Relaxed structures from a DFT study of Pt on Al's site at the 1/2⟨110⟩ edge dislocation in Al (Fm-3m)

They can include metastable forms and reference structures, such as a clean host or a free molecule. Learned potentials proposed many of the starting structures, and made any amorphous part.

The defect in the perfect supercell (Al287Pt), relaxed in PBEsol with the first 48 atoms held:
288
Lattice="22.7141 0 0 11.357 20.8642 0 0 0 9.8355" pbc="T T T"
Al 5.679 6.955 0
Al 8.518 6.955 0
Al 11.357 6.955 0
Al 14.196 6.955 0
Al 9.937 2.318 0.82
Al 18.455 9.273 0.82
Al 21.294 9.273 0.82
Al 24.134 9.273 0.82
Al 21.294 16.228 0.82
Al 8.518 4.637 1.639
Al 11.357 4.637 1.639
Al 19.875 11.591 1.639
Al 22.714 11.591 1.639
Al 9.937 0 2.459
Al 7.098 6.955 2.459
Al 9.937 6.955 2.459
Al 12.777 6.955 2.459
Al 21.294 13.91 2.459
Al 17.036 9.273 3.279
Al 19.875 9.273 3.279
Al 22.714 9.273 3.279
Al 25.553 9.273 3.279
Al 9.937 4.637 4.098
Al 21.294 11.591 4.098
Al 5.679 6.955 4.918
Al 8.518 6.955 4.918
Al 11.357 6.955 4.918
Al 14.196 6.955 4.918
Al 9.937 2.318 5.737
Al 18.455 9.273 5.737
Al 21.294 9.273 5.737
Al 24.134 9.273 5.737
Al 21.294 16.228 5.737
Al 8.518 4.637 6.557
Al 11.357 4.637 6.557
Al 19.875 11.591 6.557
Al 22.714 11.591 6.557
Al 9.937 0 7.377
Al 7.098 6.955 7.377
Al 9.937 6.955 7.377
Al 12.777 6.955 7.377
Al 21.294 13.91 7.377
Al 17.036 9.273 8.196
Al 19.875 9.273 8.196
Al 22.714 9.273 8.196
Al 25.553 9.273 8.196
Al 9.937 4.637 9.016
Al 21.294 11.591 9.016
Al 5.675 -0.001 0.001
Al 11.36 0 0.003
Al 14.201 0.001 0.008
Al 17.039 6.952 0.003
Al 19.879 6.953 0.002
Al 22.714 6.955 0.001
Al 25.552 6.952 0
Al 11.348 13.934 0
Al 22.714 13.911 0
Al 1.417 2.316 0.82
Al 4.258 2.314 0.82
Al 7.098 2.318 0.82
Al 12.777 2.319 0.821
Al 15.619 2.314 0.824
Al 18.46 2.317 0.822
Al 21.297 2.293 0.815
Al 7.097 9.273 0.82
Al 9.936 9.274 0.819
Al 12.773 9.273 0.821
Al 15.615 9.274 0.82
Al 26.973 9.274 0.82
Al 12.786 16.221 0.823
Al 15.61 16.233 0.816
Al 18.451 16.229 0.815
Al 24.136 16.231 0.822
Al 26.975 16.233 0.821
Al 29.8 16.22 0.828
Al 9.936 16.266 0.798
Al 2.836 4.632 1.64
Al 5.676 4.633 1.638
Al 14.199 4.635 1.639
Al 17.041 4.632 1.642
Al 19.881 4.633 1.641
Al 22.711 4.634 1.641
Al 8.517 11.594 1.637
Al 11.353 11.595 1.636
Al 14.191 11.595 1.637
Al 17.032 11.593 1.637
Al 25.556 11.594 1.637
Al 28.395 11.594 1.638
Al 11.334 18.548 1.603
Al 14.17 18.541 1.628
Al 17.028 18.547 1.639
Al 19.87 18.545 1.637
Al 22.718 18.546 1.641
Al 25.559 18.548 1.646
Al 28.416 18.545 1.635
Al 31.259 18.549 1.609
Al 12.755 20.853 2.445
Al 7.097 0.002 2.461
Al 12.778 0.003 2.464
Al 21.296 0.004 2.485
Al 4.258 6.954 2.46
Al 15.617 6.953 2.46
Al 18.459 6.951 2.461
Al 21.296 6.954 2.462
Al 24.132 6.952 2.461
Al 9.935 13.915 2.457
Al 12.769 13.912 2.458
Al 15.609 13.912 2.453
Al 18.451 13.911 2.455
Al 24.135 13.913 2.458
Al 26.977 13.914 2.458
Al 29.817 13.913 2.462
Al 15.602 20.856 2.452
Al 26.985 20.859 2.46
Al 29.833 20.856 2.45
Al 2.835 2.312 3.278
Al 5.675 2.314 3.28
Al 8.517 2.317 3.28
Al 11.357 2.317 3.28
Al 14.198 2.313 3.284
Al 17.041 2.313 3.282
Al 19.878 2.314 3.279
Al 22.715 2.314 3.276
Al 5.68 9.275 3.276
Al 8.517 9.274 3.276
Al 11.353 9.274 3.277
Al 14.193 9.274 3.277
Al 11.351 16.242 3.255
Al 14.192 16.232 3.277
Al 17.031 16.23 3.274
Al 19.874 16.227 3.277
Al 22.713 16.227 3.278
Al 25.554 16.23 3.28
Al 28.396 16.23 3.287
Al 31.235 16.242 3.259
Al 4.255 4.634 4.099
Al 7.095 4.633 4.098
Al 12.78 4.635 4.098
Al 15.621 4.633 4.1
Al 18.46 4.635 4.1
Al 21.297 4.631 4.1
Al 24.131 4.636 4.098
Al 7.1 11.592 4.098
Al 9.935 11.597 4.096
Al 12.771 11.593 4.096
Al 15.61 11.595 4.097
Al 18.452 11.594 4.099
Al 24.137 11.595 4.098
Al 26.976 11.595 4.097
Al 12.772 18.546 4.095
Al 15.614 18.544 4.094
Al 18.455 18.545 4.096
Al 21.294 18.546 4.098
Al 24.133 18.547 4.1
Al 26.974 18.548 4.102
Al 29.816 18.546 4.102
Al 32.651 18.546 4.098
Al 5.678 -0.002 4.916
Al 8.518 0.001 4.918
Al 11.357 0.002 4.919
Al 17.039 6.953 4.92
Al 19.878 6.953 4.92
Al 22.715 6.954 4.921
Al 25.552 6.953 4.92
Al 8.516 13.914 4.92
Al 11.354 13.914 4.917
Al 14.19 13.915 4.914
Al 17.034 13.915 4.913
Al 19.874 13.911 4.917
Al 22.714 13.911 4.916
Al 25.556 13.914 4.917
Al 28.397 13.916 4.919
Al 11.354 20.85 4.937
Al 14.193 20.862 4.91
Al 25.557 20.862 4.922
Al 28.396 20.86 4.919
Al 31.238 20.851 4.941
Al 1.415 2.315 5.734
Al 4.255 2.314 5.738
Al 7.096 2.315 5.738
Al 12.78 2.317 5.741
Al 15.623 2.316 5.743
Al 18.462 2.316 5.739
Al 21.297 2.313 5.74
Al 7.1 9.276 5.735
Al 9.935 9.273 5.734
Al 12.773 9.277 5.735
Al 15.614 9.274 5.737
Al 26.974 9.274 5.737
Al 9.935 16.224 5.711
Al 12.755 16.236 5.746
Al 15.603 16.233 5.737
Al 18.453 16.225 5.732
Al 24.134 16.226 5.736
Al 26.986 16.236 5.745
Al 29.834 16.239 5.751
Al 2.836 4.634 6.558
Al 5.676 4.634 6.559
Al 14.2 4.635 6.559
Al 17.04 4.633 6.559
Al 19.879 4.633 6.56
Al 22.715 4.634 6.559
Al 8.52 11.594 6.555
Al 11.35 11.595 6.555
Al 14.191 11.596 6.554
Al 17.032 11.594 6.557
Al 25.555 11.595 6.558
Al 28.396 11.596 6.557
Al 11.329 18.544 6.587
Al 14.172 18.547 6.561
Al 17.029 18.544 6.55
Al 19.87 18.547 6.556
Al 22.718 18.547 6.559
Al 25.561 18.545 6.557
Al 31.254 18.544 6.592
Al 28.419 18.551 6.568
Al 1.431 0.008 7.369
Al 12.78 -0.001 7.381
Al 18.445 0.007 7.374
Al 4.259 6.954 7.377
Al 15.617 6.954 7.376
Al 18.459 6.955 7.376
Al 21.296 6.954 7.377
Al 24.134 6.955 7.376
Al 9.934 13.935 7.382
Al 12.771 13.911 7.374
Al 15.613 13.914 7.372
Al 18.455 13.909 7.375
Al 24.133 13.91 7.376
Al 26.974 13.914 7.376
Al 29.814 13.912 7.377
Al 32.652 20.826 7.399
Al 15.613 20.859 7.375
Al 18.452 20.861 7.375
Al 26.978 20.859 7.38
Al 2.836 2.316 8.199
Al 5.675 2.313 8.199
Al 8.517 2.317 8.197
Al 11.358 2.317 8.198
Al 14.201 2.316 8.202
Al 17.038 2.316 8.2
Al 19.883 2.294 8.197
Al 22.709 2.292 8.199
Al 5.679 9.276 8.196
Al 8.518 9.273 8.195
Al 11.353 9.275 8.195
Al 14.193 9.276 8.194
Al 14.172 16.238 8.198
Al 17.03 16.227 8.189
Al 19.872 16.228 8.194
Al 22.716 16.23 8.199
Al 25.557 16.229 8.195
Al 28.415 16.241 8.2
Al 11.33 16.26 8.206
Al 31.254 16.264 8.207
Al 4.258 4.634 9.018
Al 7.097 4.636 9.016
Al 12.777 4.637 9.017
Al 15.618 4.636 9.02
Al 18.462 4.632 9.014
Al 21.297 4.622 9.017
Al 24.129 4.633 9.013
Al 7.102 11.595 9.019
Al 9.935 11.606 9.014
Al 12.769 11.596 9.017
Al 15.614 11.592 9.012
Al 18.454 11.591 9.015
Al 24.134 11.592 9.015
Al 26.974 11.594 9.014
Al 12.731 18.546 9.018
Al 15.61 18.546 9.012
Al 18.449 18.546 9.012
Al 21.294 18.546 9.016
Al 24.139 18.546 9.02
Al 26.979 18.546 9.019
Al 29.857 18.546 9.014
Pt 32.652 18.546 9.015
Al 8.522 13.936 9.833
Al 14.193 13.912 9.832
Al 17.03 13.912 9.829
Al 19.873 13.911 9.834
Al 25.556 13.915 9.833
Al 28.395 13.912 9.833
Al 31.259 20.832 9.825
Al 34.049 20.828 9.825
Al 14.173 20.852 9.832
Al 19.872 20.862 9.833
Al 28.417 20.855 9.834
